Relaxed structures from a DFT study of HCl adsorbed on Ir(111) precovered with 7.8 Cl per nm²

They can include metastable forms and reference structures, such as a clean host or a free molecule. Learned potentials proposed many of the starting structures, and made any amorphous part.

A slab (Cl9HIr96), relaxed in rev-vdW-DF2 with the first 64 atoms held:
106
Lattice="10.9144 0 0 -5.4572 9.4522 0 0 0 30" pbc="T T F"
Ir 1.364 0.788 6
Ir 4.093 0.788 6
Ir 6.822 0.788 6
Ir 9.55 0.788 6
Ir 0 3.151 6
Ir 2.729 3.151 6
Ir 5.457 3.151 6
Ir 8.186 3.151 6
Ir -1.364 5.514 6
Ir 1.364 5.514 6
Ir 4.093 5.514 6
Ir 6.822 5.514 6
Ir -2.729 7.877 6
Ir 0 7.877 6
Ir 2.729 7.877 6
Ir 5.457 7.877 6
Ir 0 0 8.228
Ir 2.729 0 8.228
Ir 5.457 0 8.228
Ir 8.186 0 8.228
Ir -1.364 2.363 8.228
Ir 1.364 2.363 8.228
Ir 4.093 2.363 8.228
Ir 6.822 2.363 8.228
Ir -2.729 4.726 8.228
Ir 0 4.726 8.228
Ir 2.729 4.726 8.228
Ir 5.457 4.726 8.228
Ir -4.093 7.089 8.228
Ir -1.364 7.089 8.228
Ir 1.364 7.089 8.228
Ir 4.093 7.089 8.228
Ir 0 1.575 10.456
Ir 2.729 1.575 10.456
Ir 5.457 1.575 10.456
Ir 8.186 1.575 10.456
Ir -1.364 3.938 10.456
Ir 1.364 3.938 10.456
Ir 4.093 3.938 10.456
Ir 6.822 3.938 10.456
Ir -2.729 6.301 10.456
Ir 0 6.301 10.456
Ir 2.729 6.301 10.456
Ir 5.457 6.301 10.456
Ir -4.093 8.665 10.456
Ir -1.364 8.665 10.456
Ir 1.364 8.665 10.456
Ir 4.093 8.665 10.456
Ir 1.364 0.788 12.684
Ir 4.093 0.788 12.684
Ir 6.822 0.788 12.684
Ir 9.55 0.788 12.684
Ir 0 3.151 12.684
Ir 2.729 3.151 12.684
Ir 5.457 3.151 12.684
Ir 8.186 3.151 12.684
Ir -1.364 5.514 12.684
Ir 1.364 5.514 12.684
Ir 4.093 5.514 12.684
Ir 6.822 5.514 12.684
Ir -2.729 7.877 12.684
Ir 0 7.877 12.684
Ir 2.729 7.877 12.684
Ir 5.457 7.877 12.684
Ir 2.736 0.013 14.908
Ir 8.193 0.013 14.907
Ir -1.351 2.353 14.898
Ir 1.358 2.352 14.899
Ir 4.106 2.353 14.898
Ir 6.816 2.351 14.898
Ir -2.721 4.739 14.909
Ir 2.736 4.74 14.908
Ir -1.351 7.078 14.9
Ir 1.358 7.078 14.898
Ir 4.105 7.08 14.897
Ir 6.816 7.077 14.9
Ir 0.004 4.707 14.953
Ir 5.462 4.706 14.954
Ir 0.004 9.434 14.953
Ir 5.462 9.432 14.953
Ir 0.013 1.547 17.146
Ir 2.738 1.548 17.063
Ir 5.468 1.548 17.146
Ir 8.195 1.55 17.062
Ir -1.336 3.935 17.08
Ir 1.357 3.935 17.075
Ir 4.119 3.936 17.079
Ir 6.813 3.935 17.078
Ir -2.721 6.273 17.067
Ir 0.013 6.275 17.143
Ir 2.738 6.275 17.061
Ir 5.47 6.273 17.148
Ir -4.101 8.66 17.076
Ir -1.338 8.661 17.078
Ir 1.356 8.662 17.074
Ir 4.119 8.662 17.078
Cl 8.197 3.145 18.968
Cl 2.736 3.18 18.979
Cl -2.721 7.903 18.982
Cl 2.726 7.919 18.978
Cl 0.018 6.049 19.448
Cl 0.013 1.319 19.458
Cl 5.462 1.326 19.458
Cl 5.396 6.087 19.483
H 7.09 5.531 20.881
Cl -2.885 5.238 21.74

A slab (Cl9HIr96), relaxed in rev-vdW-DF2 with the first 64 atoms held:
106
Lattice="10.9144 0 0 -5.4572 9.4522 0 0 0 30" pbc="T T F"
Ir 1.364 0.788 6
Ir 4.093 0.788 6
Ir 6.822 0.788 6
Ir 9.55 0.788 6
Ir 0 3.151 6
Ir 2.729 3.151 6
Ir 5.457 3.151 6
Ir 8.186 3.151 6
Ir -1.364 5.514 6
Ir 1.364 5.514 6
Ir 4.093 5.514 6
Ir 6.822 5.514 6
Ir -2.729 7.877 6
Ir 0 7.877 6
Ir 2.729 7.877 6
Ir 5.457 7.877 6
Ir 0 0 8.228
Ir 2.729 0 8.228
Ir 5.457 0 8.228
Ir 8.186 0 8.228
Ir -1.364 2.363 8.228
Ir 1.364 2.363 8.228
Ir 4.093 2.363 8.228
Ir 6.822 2.363 8.228
Ir -2.729 4.726 8.228
Ir 0 4.726 8.228
Ir 2.729 4.726 8.228
Ir 5.457 4.726 8.228
Ir -4.093 7.089 8.228
Ir -1.364 7.089 8.228
Ir 1.364 7.089 8.228
Ir 4.093 7.089 8.228
Ir 0 1.575 10.456
Ir 2.729 1.575 10.456
Ir 5.457 1.575 10.456
Ir 8.186 1.575 10.456
Ir -1.364 3.938 10.456
Ir 1.364 3.938 10.456
Ir 4.093 3.938 10.456
Ir 6.822 3.938 10.456
Ir -2.729 6.301 10.456
Ir 0 6.301 10.456
Ir 2.729 6.301 10.456
Ir 5.457 6.301 10.456
Ir -4.093 8.665 10.456
Ir -1.364 8.665 10.456
Ir 1.364 8.665 10.456
Ir 4.093 8.665 10.456
Ir 1.364 0.788 12.684
Ir 4.093 0.788 12.684
Ir 6.822 0.788 12.684
Ir 9.55 0.788 12.684
Ir 0 3.151 12.684
Ir 2.729 3.151 12.684
Ir 5.457 3.151 12.684
Ir 8.186 3.151 12.684
Ir -1.364 5.514 12.684
Ir 1.364 5.514 12.684
Ir 4.093 5.514 12.684
Ir 6.822 5.514 12.684
Ir -2.729 7.877 12.684
Ir 0 7.877 12.684
Ir 2.729 7.877 12.684
Ir 5.457 7.877 12.684
Ir 2.736 0.013 14.908
Ir 8.193 0.013 14.908
Ir -1.352 2.353 14.898
Ir 1.358 2.351 14.898
Ir 4.106 2.353 14.898
Ir 6.815 2.352 14.899
Ir -2.721 4.739 14.908
Ir 2.736 4.739 14.909
Ir -1.353 7.08 14.897
Ir 1.359 7.077 14.9
Ir 4.106 7.078 14.9
Ir 6.815 7.078 14.898
Ir 0.005 4.706 14.954
Ir 5.462 4.707 14.953
Ir 0.005 9.432 14.953
Ir 5.461 9.434 14.953
Ir 0.01 1.548 17.146
Ir 2.737 1.549 17.062
Ir 5.47 1.547 17.146
Ir 8.195 1.548 17.063
Ir -1.338 3.936 17.079
Ir 1.355 3.935 17.078
Ir 4.121 3.935 17.08
Ir 6.814 3.935 17.075
Ir -2.719 6.275 17.061
Ir 0.012 6.273 17.148
Ir 2.736 6.273 17.067
Ir 5.47 6.275 17.143
Ir -4.102 8.662 17.074
Ir -1.338 8.661 17.078
Ir 1.356 8.66 17.076
Ir 4.119 8.661 17.078
Cl 2.74 3.145 18.968
Cl 8.193 3.18 18.979
Cl -2.731 7.919 18.978
Cl 2.736 7.903 18.981
Cl 5.476 6.048 19.448
Cl 0.004 1.326 19.458
Cl 5.47 1.319 19.457
Cl -0.061 6.087 19.483
H 1.628 5.53 20.896
Cl 2.577 5.238 21.745

A slab (Cl9HIr96), relaxed in rev-vdW-DF2 with the first 64 atoms held:
106
Lattice="10.9144 0 0 -5.4572 9.4522 0 0 0 30" pbc="T T F"
Ir 1.364 0.788 6
Ir 4.093 0.788 6
Ir 6.822 0.788 6
Ir 9.55 0.788 6
Ir 0 3.151 6
Ir 2.729 3.151 6
Ir 5.457 3.151 6
Ir 8.186 3.151 6
Ir -1.364 5.514 6
Ir 1.364 5.514 6
Ir 4.093 5.514 6
Ir 6.822 5.514 6
Ir -2.729 7.877 6
Ir 0 7.877 6
Ir 2.729 7.877 6
Ir 5.457 7.877 6
Ir 0 0 8.228
Ir 2.729 0 8.228
Ir 5.457 0 8.228
Ir 8.186 0 8.228
Ir -1.364 2.363 8.228
Ir 1.364 2.363 8.228
Ir 4.093 2.363 8.228
Ir 6.822 2.363 8.228
Ir -2.729 4.726 8.228
Ir 0 4.726 8.228
Ir 2.729 4.726 8.228
Ir 5.457 4.726 8.228
Ir -4.093 7.089 8.228
Ir -1.364 7.089 8.228
Ir 1.364 7.089 8.228
Ir 4.093 7.089 8.228
Ir 0 1.575 10.456
Ir 2.729 1.575 10.456
Ir 5.457 1.575 10.456
Ir 8.186 1.575 10.456
Ir -1.364 3.938 10.456
Ir 1.364 3.938 10.456
Ir 4.093 3.938 10.456
Ir 6.822 3.938 10.456
Ir -2.729 6.301 10.456
Ir 0 6.301 10.456
Ir 2.729 6.301 10.456
Ir 5.457 6.301 10.456
Ir -4.093 8.665 10.456
Ir -1.364 8.665 10.456
Ir 1.364 8.665 10.456
Ir 4.093 8.665 10.456
Ir 1.364 0.788 12.684
Ir 4.093 0.788 12.684
Ir 6.822 0.788 12.684
Ir 9.55 0.788 12.684
Ir 0 3.151 12.684
Ir 2.729 3.151 12.684
Ir 5.457 3.151 12.684
Ir 8.186 3.151 12.684
Ir -1.364 5.514 12.684
Ir 1.364 5.514 12.684
Ir 4.093 5.514 12.684
Ir 6.822 5.514 12.684
Ir -2.729 7.877 12.684
Ir 0 7.877 12.684
Ir 2.729 7.877 12.684
Ir 5.457 7.877 12.684
Ir 2.735 0.013 14.907
Ir 8.193 0.013 14.908
Ir -1.352 2.353 14.899
Ir 1.358 2.351 14.898
Ir 4.106 2.353 14.898
Ir 6.815 2.352 14.899
Ir -2.722 4.74 14.908
Ir 2.736 4.739 14.909
Ir -1.353 7.08 14.898
Ir 1.358 7.077 14.899
Ir 4.106 7.079 14.899
Ir 6.814 7.078 14.899
Ir 0.005 4.707 14.955
Ir 5.462 4.707 14.952
Ir 0.004 9.432 14.953
Ir 5.461 9.434 14.953
Ir 0.011 1.548 17.145
Ir 2.738 1.549 17.061
Ir 5.47 1.547 17.145
Ir 8.195 1.549 17.062
Ir -1.338 3.936 17.081
Ir 1.355 3.936 17.079
Ir 4.12 3.934 17.078
Ir 6.813 3.935 17.076
Ir -2.72 6.275 17.063
Ir 0.011 6.273 17.148
Ir 2.736 6.273 17.065
Ir 5.468 6.273 17.145
Ir -4.103 8.661 17.075
Ir -1.339 8.662 17.078
Ir 1.356 8.66 17.075
Ir 4.119 8.661 17.079
Cl 2.747 3.16 18.969
Cl 8.196 3.182 18.981
Cl -2.734 7.915 18.978
Cl 2.737 7.903 18.98
Cl 0.007 1.327 19.455
Cl 5.469 1.319 19.457
Cl 5.462 6.043 19.456
Cl -0.033 6.135 19.485
H 0.867 4.677 21.043
Cl 1.394 4.025 22.041

A slab (Cl9HIr96), relaxed in rev-vdW-DF2 with the first 64 atoms held:
106
Lattice="10.9144 0 0 -5.4572 9.4522 0 0 0 30" pbc="T T F"
Ir 1.364 0.788 6
Ir 4.093 0.788 6
Ir 6.822 0.788 6
Ir 9.55 0.788 6
Ir 0 3.151 6
Ir 2.729 3.151 6
Ir 5.457 3.151 6
Ir 8.186 3.151 6
Ir -1.364 5.514 6
Ir 1.364 5.514 6
Ir 4.093 5.514 6
Ir 6.822 5.514 6
Ir -2.729 7.877 6
Ir 0 7.877 6
Ir 2.729 7.877 6
Ir 5.457 7.877 6
Ir 0 0 8.228
Ir 2.729 0 8.228
Ir 5.457 0 8.228
Ir 8.186 0 8.228
Ir -1.364 2.363 8.228
Ir 1.364 2.363 8.228
Ir 4.093 2.363 8.228
Ir 6.822 2.363 8.228
Ir -2.729 4.726 8.228
Ir 0 4.726 8.228
Ir 2.729 4.726 8.228
Ir 5.457 4.726 8.228
Ir -4.093 7.089 8.228
Ir -1.364 7.089 8.228
Ir 1.364 7.089 8.228
Ir 4.093 7.089 8.228
Ir 0 1.575 10.456
Ir 2.729 1.575 10.456
Ir 5.457 1.575 10.456
Ir 8.186 1.575 10.456
Ir -1.364 3.938 10.456
Ir 1.364 3.938 10.456
Ir 4.093 3.938 10.456
Ir 6.822 3.938 10.456
Ir -2.729 6.301 10.456
Ir 0 6.301 10.456
Ir 2.729 6.301 10.456
Ir 5.457 6.301 10.456
Ir -4.093 8.665 10.456
Ir -1.364 8.665 10.456
Ir 1.364 8.665 10.456
Ir 4.093 8.665 10.456
Ir 1.364 0.788 12.684
Ir 4.093 0.788 12.684
Ir 6.822 0.788 12.684
Ir 9.55 0.788 12.684
Ir 0 3.151 12.684
Ir 2.729 3.151 12.684
Ir 5.457 3.151 12.684
Ir 8.186 3.151 12.684
Ir -1.364 5.514 12.684
Ir 1.364 5.514 12.684
Ir 4.093 5.514 12.684
Ir 6.822 5.514 12.684
Ir -2.729 7.877 12.684
Ir 0 7.877 12.684
Ir 2.729 7.877 12.684
Ir 5.457 7.877 12.684
Ir 0.016 0.002 14.917
Ir 5.455 0.012 14.892
Ir -1.35 2.366 14.92
Ir 1.379 2.363 14.861
Ir -2.713 4.71 14.89
Ir 0.015 4.737 14.947
Ir 2.742 4.727 14.942
Ir 5.453 4.716 14.901
Ir -4.09 7.1 14.888
Ir -1.378 7.075 14.9
Ir 1.369 7.08 14.89
Ir 4.112 7.095 14.949
Ir -2.709 9.451 14.948
Ir 2.733 9.45 14.868
Ir 4.114 2.363 14.952
Ir 6.837 2.368 14.958
Ir 0.047 1.591 17.038
Ir -2.72 6.298 17.035
Ir 1.385 8.664 17.006
Ir 5.485 1.547 17.143
Ir 2.751 1.568 17.08
Ir 8.199 1.556 17.09
Ir -1.345 3.933 17.143
Ir 1.38 3.948 17.081
Ir 6.841 3.907 17.073
Ir 0.002 6.3 17.094
Ir 2.734 6.323 17.131
Ir 5.443 6.322 17.068
Ir -1.355 8.642 17.084
Ir 4.087 8.661 17.092
Ir 4.107 3.941 17.159
Ir -4.08 8.664 17.155
Cl 6.832 5.506 18.939
Cl 1.419 2.375 18.99
Cl 8.994 0.434 19.126
Cl -0.609 7.491 19.131
Cl 5.688 1.289 19.435
Cl -1.336 3.946 19.467
Cl 4.102 3.987 19.477
Cl -4.046 8.657 19.476
Cl 2.65 6.527 19.724
H 2.011 7.672 19.793
